Relaxed structures from a DFT study of N at the Σ9 (114)[1-10] symmetric tilt grain boundary in fcc Cu

They can include metastable forms and reference structures, such as a clean host or a free molecule. Learned potentials proposed many of the starting structures, and made any amorphous part.

A periodic cell (216 Cu and 1 N atoms), relaxed in r2SCAN with the first 32 atoms held:
217
Lattice="10.1135 0 0 5.0567 10.727 0 0 0 22.9923" pbc="T T T"
Cu 5.689 7.987 0.037
Cu 8.217 7.987 0.037
Cu 10.745 7.987 0.037
Cu 13.273 7.987 0.037
Cu 3.16 4.641 0.603
Cu 5.689 4.641 0.603
Cu 8.217 4.641 0.603
Cu 10.745 4.641 0.603
Cu 0.632 0.581 1.017
Cu 3.16 0.581 1.017
Cu 5.689 0.581 1.017
Cu 8.217 0.581 1.017
Cu 4.425 6.601 1.585
Cu 6.953 6.601 1.585
Cu 9.481 6.601 1.585
Cu 12.009 6.601 1.585
Cu 0.632 1.237 21.408
Cu 3.16 1.237 21.408
Cu 5.689 1.237 21.408
Cu 8.217 1.237 21.408
Cu 4.425 5.945 21.976
Cu 6.953 5.945 21.976
Cu 9.481 5.945 21.976
Cu 12.009 5.945 21.976
Cu 6.953 10.004 22.389
Cu 9.481 10.004 22.389
Cu 12.009 10.004 22.389
Cu 14.538 10.004 22.389
Cu 1.896 2.623 22.955
Cu 4.425 2.623 22.955
Cu 6.953 2.623 22.955
Cu 9.481 2.623 22.955
Cu 4.424 9.211 2.013
Cu 6.954 9.212 2.011
Cu 9.484 9.211 2.01
Cu 12.011 9.217 2.006
Cu 3.165 2.743 2.14
Cu 5.695 2.745 2.142
Cu 8.216 2.744 2.142
Cu 10.745 2.743 2.14
Cu 3.165 5.031 3.017
Cu 5.694 5.031 3.015
Cu 8.213 5.03 3.015
Cu 10.741 5.03 3.017
Cu 1.898 0.837 3.158
Cu 4.43 0.832 3.16
Cu 6.955 0.839 3.164
Cu 9.479 0.832 3.159
Cu 5.692 7.47 3.566
Cu 8.218 7.469 3.566
Cu 10.75 7.468 3.58
Cu 13.273 7.468 3.58
Cu 1.899 3.259 4.208
Cu 4.432 3.258 4.214
Cu 6.955 3.268 4.226
Cu 9.477 3.255 4.213
Cu 5.693 9.765 4.298
Cu 8.22 9.765 4.298
Cu 10.751 9.762 4.316
Cu 13.274 9.761 4.315
Cu 4.444 5.721 5.02
Cu 6.957 5.736 5.032
Cu 9.47 5.719 5.021
Cu 12.015 5.712 5.017
Cu 3.164 1.415 5.247
Cu 10.749 1.415 5.245
Cu 5.69 1.418 5.255
Cu 8.221 1.416 5.255
Cu 4.464 8.047 5.724
Cu 6.958 8.046 5.741
Cu 9.452 8.046 5.724
Cu 12.013 8.049 5.744
Cu 3.168 3.926 6.238
Cu 10.746 3.925 6.237
Cu 5.694 3.958 6.253
Cu 8.22 3.957 6.252
Cu 6.956 10.358 6.444
Cu 9.472 10.366 6.449
Cu 14.554 10.369 6.448
Cu 12.011 10.389 6.46
Cu 3.271 6.25 7.14
Cu 10.649 6.245 7.139
Cu 5.721 6.318 7.194
Cu 8.198 6.316 7.195
Cu 1.9 2.08 7.282
Cu 4.429 2.096 7.285
Cu 6.957 2.114 7.291
Cu 9.485 2.095 7.284
N 12.016 7.398 7.785
Cu 5.724 8.618 7.93
Cu 8.19 8.616 7.932
Cu 10.631 8.69 7.932
Cu 13.396 8.697 7.927
Cu 12.016 4.47 8.346
Cu 4.447 4.495 8.359
Cu 6.958 4.515 8.361
Cu 9.471 4.493 8.359
Cu 0.638 0.309 8.48
Cu 3.159 0.308 8.48
Cu 5.684 0.344 8.491
Cu 8.228 0.345 8.491
Cu 3.168 2.587 9.369
Cu 5.696 2.606 9.38
Cu 8.217 2.606 9.381
Cu 10.743 2.588 9.369
Cu 6.957 6.869 9.503
Cu 9.442 6.856 9.55
Cu 4.471 6.856 9.55
Cu 12.013 6.817 9.656
Cu 6.956 9.481 9.943
Cu 12.014 9.513 9.947
Cu 9.47 9.497 9.951
Cu 14.557 9.497 9.951
Cu 3.173 4.738 10.508
Cu 10.744 4.735 10.509
Cu 5.696 4.765 10.51
Cu 8.22 4.763 10.51
Cu 0.641 0.715 10.918
Cu 3.158 0.714 10.918
Cu 5.691 0.714 10.92
Cu 8.222 0.714 10.92
Cu 5.694 8.107 11.496
Cu 8.219 8.106 11.495
Cu 10.746 8.128 11.507
Cu 13.282 8.13 11.508
Cu 1.9 2.726 11.56
Cu 4.429 2.72 11.563
Cu 6.956 2.728 11.564
Cu 9.484 2.718 11.564
Cu 4.423 6.089 12.11
Cu 6.958 6.085 12.119
Cu 9.493 6.088 12.11
Cu 12.014 6.088 12.101
Cu 6.956 10.142 12.539
Cu 9.481 10.15 12.544
Cu 12.012 10.151 12.545
Cu 14.545 10.153 12.545
Cu 3.166 4.122 13.098
Cu 5.691 4.128 13.095
Cu 8.223 4.126 13.095
Cu 10.749 4.122 13.098
Cu 3.161 1.513 13.535
Cu 5.691 1.515 13.537
Cu 8.22 1.514 13.535
Cu 10.75 1.513 13.534
Cu 4.431 7.98 13.672
Cu 6.957 7.977 13.668
Cu 9.483 7.979 13.671
Cu 12.014 7.98 13.672
Cu 4.429 5.692 14.534
Cu 6.958 5.69 14.54
Cu 9.486 5.691 14.534
Cu 12.014 5.691 14.527
Cu 5.693 9.891 14.679
Cu 8.219 9.89 14.679
Cu 10.747 9.892 14.678
Cu 13.277 9.893 14.677
Cu 1.9 3.261 15.091
Cu 4.429 3.258 15.088
Cu 6.956 3.26 15.085
Cu 9.484 3.258 15.088
Cu 5.694 7.462 15.742
Cu 8.219 7.462 15.742
Cu 10.749 7.46 15.74
Cu 13.277 7.46 15.739
Cu 1.898 0.967 15.818
Cu 4.426 0.966 15.819
Cu 6.954 0.966 15.818
Cu 9.483 0.966 15.819
Cu 3.162 4.992 16.549
Cu 10.75 4.992 16.549
Cu 5.69 4.99 16.55
Cu 8.222 4.99 16.551
Cu 4.425 9.317 16.758
Cu 6.954 9.318 16.761
Cu 9.483 9.316 16.759
Cu 12.011 9.316 16.759
Cu 3.161 2.682 17.256
Cu 5.691 2.681 17.255
Cu 8.218 2.681 17.255
Cu 10.747 2.682 17.256
Cu 4.426 6.768 17.756
Cu 6.954 6.766 17.759
Cu 9.483 6.767 17.757
Cu 12.011 6.767 17.756
Cu 0.631 0.371 17.958
Cu 3.16 0.371 17.958
Cu 5.688 0.37 17.957
Cu 8.216 0.37 17.957
Cu 4.425 4.396 18.694
Cu 6.954 4.395 18.692
Cu 9.483 4.396 18.695
Cu 12.011 4.396 18.695
Cu 5.688 8.622 18.776
Cu 8.216 8.621 18.777
Cu 10.744 8.621 18.778
Cu 13.273 8.622 18.777
Cu 1.896 2.103 19.421
Cu 4.424 2.103 19.421
Cu 6.952 2.102 19.421
Cu 9.48 2.103 19.422
Cu 3.16 6.197 19.839
Cu 5.688 6.194 19.84
Cu 8.216 6.194 19.841
Cu 10.745 6.196 19.84
Cu 6.95 10.396 19.971
Cu 9.479 10.396 19.969
Cu 12.008 10.396 19.968
Cu 14.536 10.396 19.969
Cu 6.95 8.108 20.849
Cu 4.422 8.108 20.851
Cu 9.479 8.108 20.852
Cu 12.007 8.11 20.851
Cu 3.16 3.847 20.982
Cu 5.69 3.847 20.982
Cu 8.218 3.846 20.984
Cu 10.746 3.846 20.984

A periodic cell (216 Cu and 1 N atoms), relaxed in r2SCAN with the first 32 atoms held:
217
Lattice="10.1135 0 0 5.0567 10.727 0 0 0 22.9923" pbc="T T T"
Cu 5.689 7.987 0.037
Cu 8.217 7.987 0.037
Cu 10.745 7.987 0.037
Cu 13.273 7.987 0.037
Cu 3.16 4.641 0.603
Cu 5.689 4.641 0.603
Cu 8.217 4.641 0.603
Cu 10.745 4.641 0.603
Cu 0.632 0.581 1.017
Cu 3.16 0.581 1.017
Cu 5.689 0.581 1.017
Cu 8.217 0.581 1.017
Cu 4.425 6.601 1.585
Cu 6.953 6.601 1.585
Cu 9.481 6.601 1.585
Cu 12.009 6.601 1.585
Cu 0.632 1.237 21.408
Cu 3.16 1.237 21.408
Cu 5.689 1.237 21.408
Cu 8.217 1.237 21.408
Cu 4.425 5.945 21.976
Cu 6.953 5.945 21.976
Cu 9.481 5.945 21.976
Cu 12.009 5.945 21.976
Cu 6.953 10.004 22.389
Cu 9.481 10.004 22.389
Cu 12.009 10.004 22.389
Cu 14.538 10.004 22.389
Cu 1.896 2.623 22.955
Cu 4.425 2.623 22.955
Cu 6.953 2.623 22.955
Cu 9.481 2.623 22.955
Cu 4.423 9.213 2.009
Cu 6.954 9.213 2.01
Cu 9.481 9.214 2.01
Cu 12.01 9.215 2.01
Cu 3.165 2.748 2.139
Cu 5.692 2.748 2.14
Cu 8.219 2.748 2.139
Cu 10.749 2.745 2.138
Cu 3.169 5.036 3.021
Cu 5.693 5.035 3.021
Cu 8.216 5.037 3.021
Cu 10.749 5.034 3.018
Cu 1.899 0.839 3.153
Cu 4.428 0.839 3.155
Cu 6.954 0.84 3.156
Cu 9.482 0.839 3.153
Cu 5.689 7.473 3.572
Cu 8.216 7.475 3.564
Cu 10.746 7.473 3.566
Cu 13.275 7.475 3.565
Cu 1.903 3.263 4.207
Cu 4.43 3.262 4.214
Cu 6.956 3.263 4.214
Cu 9.484 3.264 4.207
Cu 5.691 9.768 4.29
Cu 8.221 9.769 4.302
Cu 10.749 9.768 4.3
Cu 13.277 9.769 4.303
Cu 4.433 5.744 5.032
Cu 6.956 5.745 5.032
Cu 9.485 5.74 5.022
Cu 12.017 5.74 5.023
Cu 3.166 1.415 5.24
Cu 5.694 1.412 5.244
Cu 8.223 1.415 5.24
Cu 10.75 1.42 5.233
Cu 4.429 8.062 5.732
Cu 6.959 8.063 5.732
Cu 9.485 8.055 5.725
Cu 12.016 8.055 5.725
Cu 3.167 3.96 6.224
Cu 5.697 3.963 6.231
Cu 8.226 3.96 6.224
Cu 10.753 3.955 6.218
Cu 6.951 10.375 6.44
Cu 9.483 10.366 6.449
Cu 14.553 10.374 6.442
Cu 12.021 10.366 6.45
Cu 10.754 6.327 7.148
Cu 3.168 6.345 7.154
Cu 8.226 6.345 7.153
Cu 5.698 6.358 7.168
Cu 1.902 2.109 7.261
Cu 4.429 2.113 7.261
Cu 6.966 2.113 7.261
Cu 9.493 2.109 7.263
Cu 8.214 8.643 7.897
Cu 10.755 8.628 7.874
Cu 13.296 8.643 7.899
Cu 5.699 8.652 7.901
Cu 9.491 4.527 8.298
Cu 12.021 4.526 8.299
Cu 4.431 4.554 8.3
Cu 6.967 4.553 8.299
Cu 0.642 0.348 8.482
Cu 3.156 0.344 8.469
Cu 8.239 0.344 8.47
Cu 5.698 0.351 8.45
Cu 3.172 2.637 9.336
Cu 8.224 2.638 9.336
Cu 10.755 2.643 9.346
Cu 5.698 2.671 9.323
Cu 4.44 6.907 9.439
Cu 6.959 6.907 9.44
Cu 9.474 6.86 9.393
Cu 12.038 6.859 9.393
Cu 6.949 9.495 9.928
Cu 9.43 9.454 9.858
Cu 12.081 9.454 9.859
Cu 14.561 9.496 9.928
Cu 3.179 4.829 10.432
Cu 5.7 4.848 10.431
Cu 8.223 4.83 10.431
Cu 10.758 4.85 10.435
Cu 0.64 0.759 10.915
Cu 3.13 0.771 10.904
Cu 8.263 0.772 10.904
Cu 5.698 0.867 10.886
N 10.755 9.729 11.248
Cu 10.755 7.834 11.391
Cu 5.699 8.049 11.448
Cu 8.202 8.008 11.438
Cu 13.31 8.009 11.438
Cu 1.903 2.812 11.513
Cu 4.426 2.827 11.506
Cu 6.97 2.829 11.505
Cu 9.493 2.812 11.513
Cu 4.443 6.025 12.131
Cu 6.958 6.025 12.132
Cu 9.469 5.979 12.154
Cu 12.044 5.98 12.153
Cu 6.948 10.117 12.504
Cu 14.559 10.12 12.505
Cu 9.426 10.184 12.584
Cu 12.08 10.187 12.587
Cu 3.173 4.084 13.142
Cu 5.697 4.103 13.132
Cu 8.22 4.084 13.143
Cu 10.754 4.071 13.148
Cu 3.158 1.519 13.519
Cu 8.238 1.517 13.519
Cu 10.756 1.498 13.513
Cu 5.697 1.561 13.548
Cu 9.484 7.946 13.634
Cu 12.027 7.946 13.634
Cu 4.434 7.96 13.634
Cu 6.963 7.958 13.634
Cu 4.43 5.683 14.554
Cu 6.96 5.682 14.555
Cu 9.491 5.673 14.565
Cu 12.014 5.674 14.565
Cu 5.697 9.874 14.662
Cu 8.215 9.875 14.666
Cu 10.754 9.864 14.683
Cu 13.294 9.875 14.668
Cu 1.904 3.242 15.12
Cu 4.433 3.25 15.119
Cu 6.96 3.249 15.12
Cu 9.489 3.24 15.12
Cu 5.696 7.467 15.722
Cu 8.223 7.461 15.726
Cu 10.753 7.464 15.726
Cu 13.283 7.463 15.727
Cu 4.43 0.95 15.81
Cu 6.962 0.949 15.81
Cu 1.897 0.951 15.821
Cu 9.495 0.951 15.822
Cu 3.167 4.986 16.57
Cu 5.694 4.986 16.566
Cu 8.22 4.984 16.569
Cu 10.75 4.982 16.573
Cu 4.43 9.312 16.756
Cu 6.958 9.312 16.755
Cu 9.483 9.309 16.758
Cu 12.018 9.308 16.759
Cu 3.166 2.671 17.267
Cu 5.692 2.672 17.268
Cu 8.22 2.67 17.267
Cu 10.75 2.672 17.273
Cu 6.955 6.772 17.749
Cu 4.431 6.771 17.75
Cu 9.485 6.768 17.751
Cu 12.014 6.768 17.751
Cu 0.635 0.361 17.966
Cu 3.164 0.361 17.956
Cu 5.692 0.362 17.955
Cu 8.219 0.36 17.956
Cu 4.426 4.394 18.704
Cu 6.955 4.393 18.704
Cu 9.482 4.391 18.706
Cu 12.013 4.393 18.705
Cu 5.691 8.622 18.777
Cu 8.219 8.618 18.779
Cu 10.747 8.62 18.776
Cu 13.275 8.618 18.778
Cu 1.897 2.098 19.426
Cu 4.425 2.099 19.426
Cu 6.952 2.099 19.426
Cu 9.48 2.097 19.426
Cu 3.163 6.199 19.838
Cu 5.69 6.198 19.837
Cu 8.216 6.198 19.838
Cu 10.746 6.197 19.836
Cu 6.957 10.393 19.973
Cu 9.483 10.394 19.971
Cu 12.009 10.394 19.97
Cu 14.537 10.393 19.972
Cu 4.425 8.108 20.852
Cu 6.952 8.108 20.852
Cu 9.482 8.108 20.851
Cu 12.008 8.108 20.851
Cu 3.159 3.848 20.988
Cu 5.688 3.848 20.986
Cu 8.217 3.846 20.987
Cu 10.745 3.846 20.984

A periodic cell (215 Cu and 1 N atoms), relaxed in r2SCAN with the first 32 atoms held:
216
Lattice="10.1135 0 0 5.0567 10.727 0 0 0 22.9923" pbc="T T T"
Cu 5.689 7.987 0.037
Cu 8.217 7.987 0.037
Cu 10.745 7.987 0.037
Cu 13.273 7.987 0.037
Cu 3.16 4.641 0.603
Cu 5.689 4.641 0.603
Cu 8.217 4.641 0.603
Cu 10.745 4.641 0.603
Cu 0.632 0.581 1.017
Cu 3.16 0.581 1.017
Cu 5.689 0.581 1.017
Cu 8.217 0.581 1.017
Cu 4.425 6.601 1.585
Cu 6.953 6.601 1.585
Cu 9.481 6.601 1.585
Cu 12.009 6.601 1.585
Cu 0.632 1.237 21.408
Cu 3.16 1.237 21.408
Cu 5.689 1.237 21.408
Cu 8.217 1.237 21.408
Cu 4.425 5.945 21.976
Cu 6.953 5.945 21.976
Cu 9.481 5.945 21.976
Cu 12.009 5.945 21.976
Cu 6.953 10.004 22.389
Cu 9.481 10.004 22.389
Cu 12.009 10.004 22.389
Cu 14.538 10.004 22.389
Cu 1.896 2.623 22.955
Cu 4.425 2.623 22.955
Cu 6.953 2.623 22.955
Cu 9.481 2.623 22.955
Cu 4.424 9.208 2.02
Cu 6.952 9.21 2.016
Cu 9.481 9.207 2.015
Cu 12.008 9.21 2.01
Cu 3.162 2.745 2.144
Cu 5.692 2.745 2.148
Cu 8.216 2.745 2.147
Cu 10.744 2.744 2.146
Cu 3.165 5.03 3.026
Cu 5.695 5.032 3.031
Cu 8.218 5.031 3.029
Cu 10.746 5.029 3.025
Cu 1.893 0.832 3.155
Cu 4.423 0.83 3.155
Cu 6.957 0.832 3.165
Cu 9.48 0.831 3.158
Cu 5.693 7.468 3.58
Cu 8.22 7.46 3.583
Cu 10.746 7.457 3.575
Cu 13.274 7.458 3.577
Cu 1.898 3.256 4.221
Cu 4.426 3.254 4.225
Cu 6.958 3.254 4.234
Cu 9.482 3.255 4.225
Cu 5.692 9.762 4.318
Cu 8.214 9.755 4.303
Cu 10.742 9.752 4.302
Cu 13.273 9.751 4.301
Cu 4.432 5.731 5.04
Cu 12.009 5.713 5.043
Cu 6.966 5.732 5.055
Cu 9.49 5.717 5.05
Cu 3.156 1.393 5.24
Cu 5.685 1.394 5.24
Cu 10.747 1.399 5.249
Cu 8.229 1.393 5.264
Cu 4.431 8.037 5.745
Cu 9.492 8.036 5.744
Cu 12.015 8.025 5.735
Cu 6.962 8.058 5.752
Cu 3.168 3.951 6.244
Cu 5.692 3.96 6.248
Cu 8.233 3.933 6.265
Cu 10.749 3.923 6.261
Cu 9.459 10.35 6.447
Cu 11.997 10.335 6.438
Cu 14.559 10.337 6.461
Cu 6.925 10.371 6.499
Cu 3.162 6.314 7.181
Cu 5.702 6.342 7.189
Cu 8.235 6.326 7.192
Cu 10.759 6.314 7.189
Cu 9.518 2.042 7.286
Cu 1.919 2.073 7.255
Cu 4.424 2.098 7.265
Cu 6.937 2.098 7.251
Cu 8.224 8.63 7.905
Cu 10.753 8.611 7.906
Cu 13.287 8.599 7.903
Cu 5.705 8.653 7.908
Cu 4.435 4.546 8.335
Cu 6.958 4.538 8.338
Cu 9.5 4.524 8.345
Cu 12.025 4.509 8.341
Cu 8.176 0.284 8.4
Cu 3.14 0.33 8.473
Cu 5.671 0.322 8.459
Cu 3.185 2.613 9.348
Cu 5.683 2.62 9.347
Cu 10.824 2.596 9.311
Cu 8.174 2.66 9.339
N 9.49 1.177 9.511
Cu 4.44 6.904 9.479
Cu 6.964 6.895 9.474
Cu 9.498 6.883 9.483
Cu 12.024 6.867 9.481
Cu 6.978 9.473 9.875
Cu 9.486 9.483 9.902
Cu 12.001 9.465 9.891
Cu 14.571 9.505 9.855
Cu 3.181 4.778 10.481
Cu 5.7 4.785 10.479
Cu 8.226 4.802 10.481
Cu 10.763 4.762 10.484
Cu 0.711 0.672 10.847
Cu 3.191 0.713 10.891
Cu 5.693 0.714 10.894
Cu 8.181 0.699 10.928
Cu 5.698 8.141 11.447
Cu 13.293 8.132 11.45
Cu 1.922 2.725 11.539
Cu 4.44 2.738 11.54
Cu 6.95 2.749 11.543
Cu 8.23 8.109 11.465
Cu 10.757 8.109 11.462
Cu 9.496 2.74 11.558
Cu 4.439 6.103 12.089
Cu 6.955 6.104 12.095
Cu 9.5 6.086 12.092
Cu 12.031 6.097 12.089
Cu 9.493 10.141 12.526
Cu 12.014 10.149 12.526
Cu 6.97 10.166 12.515
Cu 14.562 10.166 12.521
Cu 3.175 4.136 13.076
Cu 5.697 4.141 13.082
Cu 8.228 4.136 13.074
Cu 10.764 4.128 13.072
Cu 3.178 1.521 13.517
Cu 5.699 1.521 13.514
Cu 8.226 1.519 13.515
Cu 10.762 1.521 13.513
Cu 4.438 7.99 13.636
Cu 6.964 7.992 13.64
Cu 9.494 7.979 13.642
Cu 12.022 7.981 13.64
Cu 4.434 5.703 14.519
Cu 6.969 5.699 14.519
Cu 9.494 5.695 14.521
Cu 12.018 5.694 14.517
Cu 5.7 9.898 14.659
Cu 8.227 9.893 14.662
Cu 10.754 9.888 14.666
Cu 13.286 9.893 14.659
Cu 1.911 3.265 15.072
Cu 4.437 3.266 15.071
Cu 6.965 3.265 15.071
Cu 9.493 3.261 15.067
Cu 5.699 7.47 15.719
Cu 8.228 7.471 15.72
Cu 10.755 7.468 15.722
Cu 13.282 7.468 15.718
Cu 1.905 0.97 15.804
Cu 4.434 0.969 15.805
Cu 6.961 0.969 15.803
Cu 9.489 0.969 15.805
Cu 3.17 4.997 16.537
Cu 5.697 4.998 16.536
Cu 8.226 4.994 16.536
Cu 10.754 4.994 16.536
Cu 4.432 9.32 16.747
Cu 6.958 9.322 16.748
Cu 12.018 9.323 16.748
Cu 9.487 9.321 16.752
Cu 3.169 2.686 17.243
Cu 5.696 2.686 17.243
Cu 8.224 2.684 17.243
Cu 10.753 2.684 17.242
Cu 4.431 6.773 17.744
Cu 6.961 6.773 17.741
Cu 9.487 6.771 17.744
Cu 12.015 6.772 17.743
Cu 3.164 0.375 17.949
Cu 5.693 0.375 17.95
Cu 0.635 0.374 17.95
Cu 8.222 0.374 17.951
Cu 4.429 4.399 18.685
Cu 6.958 4.4 18.683
Cu 9.486 4.4 18.684
Cu 12.014 4.399 18.683
Cu 5.692 8.624 18.77
Cu 8.22 8.625 18.769
Cu 10.75 8.624 18.769
Cu 13.278 8.624 18.77
Cu 1.898 2.106 19.415
Cu 4.428 2.106 19.417
Cu 6.955 2.106 19.415
Cu 9.483 2.107 19.416
Cu 3.163 6.198 19.833
Cu 5.693 6.199 19.832
Cu 8.22 6.198 19.834
Cu 10.749 6.197 19.834
Cu 6.955 10.399 19.966
Cu 9.484 10.399 19.965
Cu 12.012 10.399 19.965
Cu 14.54 10.399 19.965
Cu 4.427 8.109 20.847
Cu 6.955 8.11 20.848
Cu 9.483 8.11 20.846
Cu 12.012 8.11 20.848
Cu 3.16 3.848 20.978
Cu 5.69 3.849 20.978
Cu 10.747 3.849 20.978
Cu 8.218 3.85 20.979

A slab (216 Cu and 1 N atoms), relaxed in r2SCAN with the first 32 atoms held:
217
Lattice="10.1135 0 0 5.0567 10.727 0 0 0 35.8" pbc="T T F"
Cu 0.633 1.252 16.306
Cu 3.161 1.252 16.306
Cu 5.69 1.252 16.306
Cu 8.218 1.252 16.306
Cu 4.426 5.955 16.878
Cu 6.954 5.955 16.878
Cu 9.482 5.955 16.878
Cu 12.01 5.955 16.878
Cu 6.954 10.02 17.302
Cu 9.482 10.02 17.302
Cu 12.01 10.02 17.302
Cu 14.539 10.02 17.302
Cu 1.897 2.639 17.849
Cu 4.426 2.639 17.849
Cu 6.954 2.639 17.849
Cu 9.482 2.639 17.849
Cu 5.69 8.003 17.95
Cu 8.218 8.003 17.95
Cu 10.746 8.003 17.95
Cu 13.274 8.003 17.95
Cu 3.161 4.656 18.496
Cu 5.69 4.656 18.496
Cu 8.218 4.656 18.496
Cu 10.746 4.656 18.496
Cu 0.633 0.592 18.92
Cu 3.161 0.592 18.92
Cu 5.69 0.592 18.92
Cu 8.218 0.592 18.92
Cu 4.426 6.616 19.492
Cu 6.954 6.616 19.492
Cu 9.482 6.616 19.492
Cu 12.01 6.616 19.492
Cu 5.676 8.251 6.486
Cu 8.209 8.252 6.486
Cu 10.733 8.274 6.483
Cu 13.264 8.275 6.483
Cu 4.423 6.105 6.938
Cu 6.942 6.094 6.932
Cu 9.461 6.104 6.939
Cu 12 6.148 6.934
Cu 6.942 10.215 7.452
Cu 9.487 10.254 7.466
Cu 11.998 10.287 7.461
Cu 14.51 10.253 7.465
Cu 3.193 4.098 7.792
Cu 10.688 4.097 7.792
Cu 5.687 4.068 7.899
Cu 8.195 4.066 7.899
N 1.885 2.747 7.988
Cu 3.196 1.459 8.5
Cu 10.687 1.459 8.499
Cu 4.407 7.998 8.534
Cu 6.942 7.982 8.533
Cu 9.477 7.997 8.534
Cu 11.999 8.025 8.533
Cu 5.691 1.498 8.583
Cu 8.192 1.498 8.584
Cu 4.407 5.659 9.321
Cu 6.94 5.661 9.34
Cu 9.474 5.655 9.321
Cu 11.997 5.685 9.331
Cu 5.677 9.883 9.582
Cu 8.21 9.883 9.581
Cu 10.737 9.899 9.59
Cu 13.263 9.899 9.589
Cu 6.941 3.259 9.939
Cu 1.886 3.274 9.97
Cu 4.433 3.271 9.955
Cu 9.45 3.269 9.955
Cu 5.675 7.434 10.581
Cu 8.21 7.433 10.581
Cu 10.732 7.44 10.583
Cu 13.266 7.441 10.583
Cu 1.889 0.949 10.776
Cu 4.41 0.961 10.759
Cu 6.946 0.966 10.785
Cu 9.481 0.961 10.762
Cu 3.151 5.009 11.395
Cu 5.678 5.007 11.397
Cu 8.208 5.008 11.398
Cu 10.735 5.008 11.395
Cu 4.418 9.293 11.663
Cu 6.946 9.29 11.659
Cu 9.474 9.291 11.665
Cu 12.003 9.298 11.659
Cu 3.152 2.703 12.144
Cu 5.679 2.699 12.141
Cu 8.217 2.7 12.142
Cu 10.741 2.703 12.145
Cu 4.418 6.78 12.632
Cu 6.946 6.781 12.629
Cu 9.475 6.778 12.634
Cu 12.004 6.783 12.627
Cu 0.628 0.372 12.872
Cu 3.158 0.37 12.872
Cu 5.683 0.367 12.874
Cu 8.216 0.37 12.875
Cu 4.421 4.418 13.57
Cu 6.948 4.415 13.564
Cu 9.477 4.417 13.571
Cu 12.006 4.42 13.571
Cu 5.687 8.624 13.688
Cu 8.214 8.622 13.688
Cu 10.743 8.623 13.688
Cu 13.269 8.624 13.688
Cu 1.897 2.122 14.319
Cu 4.423 2.123 14.316
Cu 6.951 2.119 14.309
Cu 9.481 2.121 14.316
Cu 3.158 6.214 14.731
Cu 5.689 6.211 14.733
Cu 8.214 6.211 14.731
Cu 10.744 6.214 14.729
Cu 6.952 10.404 14.88
Cu 9.479 10.405 14.879
Cu 12.009 10.403 14.882
Cu 14.539 10.403 14.88
Cu 4.424 8.119 15.764
Cu 6.952 8.12 15.767
Cu 9.481 8.119 15.765
Cu 12.01 8.12 15.767
Cu 3.161 3.865 15.872
Cu 5.691 3.864 15.874
Cu 8.215 3.863 15.873
Cu 10.744 3.864 15.87
Cu 4.422 9.229 19.925
Cu 6.95 9.228 19.927
Cu 9.478 9.229 19.928
Cu 12.007 9.229 19.929
Cu 3.156 2.756 20.033
Cu 5.685 2.756 20.033
Cu 8.213 2.756 20.032
Cu 10.741 2.756 20.032
Cu 3.16 5.041 20.917
Cu 5.689 5.041 20.916
Cu 8.217 5.041 20.916
Cu 10.746 5.04 20.916
Cu 1.893 0.85 21.067
Cu 4.422 0.85 21.067
Cu 6.95 0.85 21.069
Cu 9.478 0.85 21.067
Cu 5.689 7.486 21.483
Cu 8.218 7.486 21.484
Cu 10.746 7.486 21.484
Cu 13.274 7.486 21.483
Cu 1.893 3.262 22.111
Cu 4.421 3.262 22.11
Cu 6.95 3.262 22.109
Cu 9.478 3.262 22.11
Cu 5.684 9.783 22.23
Cu 8.213 9.783 22.23
Cu 10.741 9.783 22.231
Cu 13.27 9.783 22.231
Cu 4.422 5.736 22.922
Cu 6.95 5.736 22.922
Cu 9.479 5.735 22.922
Cu 12.007 5.736 22.922
Cu 3.154 1.419 23.167
Cu 5.681 1.42 23.168
Cu 8.21 1.42 23.168
Cu 10.738 1.419 23.167
Cu 4.419 8.068 23.655
Cu 6.947 8.068 23.654
Cu 9.476 8.067 23.655
Cu 12.004 8.068 23.654
Cu 3.153 3.935 24.137
Cu 5.681 3.935 24.136
Cu 8.209 3.935 24.137
Cu 10.738 3.935 24.137
Cu 6.941 10.373 24.399
Cu 9.469 10.373 24.399
Cu 11.997 10.373 24.399
Cu 14.526 10.373 24.4
Cu 3.152 6.332 25.023
Cu 5.68 6.332 25.024
Cu 8.208 6.332 25.024
Cu 10.737 6.332 25.023
Cu 1.883 2.078 25.213
Cu 4.412 2.079 25.213
Cu 6.94 2.079 25.213
Cu 9.469 2.079 25.213
Cu 5.675 8.632 25.853
Cu 8.203 8.632 25.853
Cu 10.731 8.633 25.853
Cu 13.259 8.632 25.853
Cu 4.413 4.538 26.208
Cu 6.941 4.538 26.209
Cu 9.469 4.538 26.209
Cu 11.998 4.538 26.209
Cu 0.617 0.305 26.461
Cu 3.145 0.306 26.461
Cu 5.673 0.305 26.461
Cu 8.202 0.305 26.461
Cu 4.41 6.884 27.218
Cu 6.938 6.884 27.218
Cu 9.467 6.884 27.218
Cu 11.995 6.883 27.218
Cu 3.147 2.651 27.257
Cu 5.675 2.651 27.257
Cu 8.203 2.651 27.258
Cu 10.731 2.651 27.257
Cu 6.938 9.43 27.894
Cu 9.466 9.429 27.895
Cu 11.995 9.429 27.895
Cu 14.523 9.43 27.894
Cu 3.146 4.936 28.322
Cu 5.675 4.936 28.322
Cu 8.203 4.936 28.322
Cu 10.731 4.936 28.323
Cu 0.617 0.747 28.848
Cu 3.146 0.747 28.849
Cu 5.674 0.747 28.849
Cu 8.203 0.747 28.848
Cu 1.882 2.92 29.297
Cu 4.41 2.92 29.298
Cu 6.939 2.92 29.298
Cu 9.467 2.92 29.298
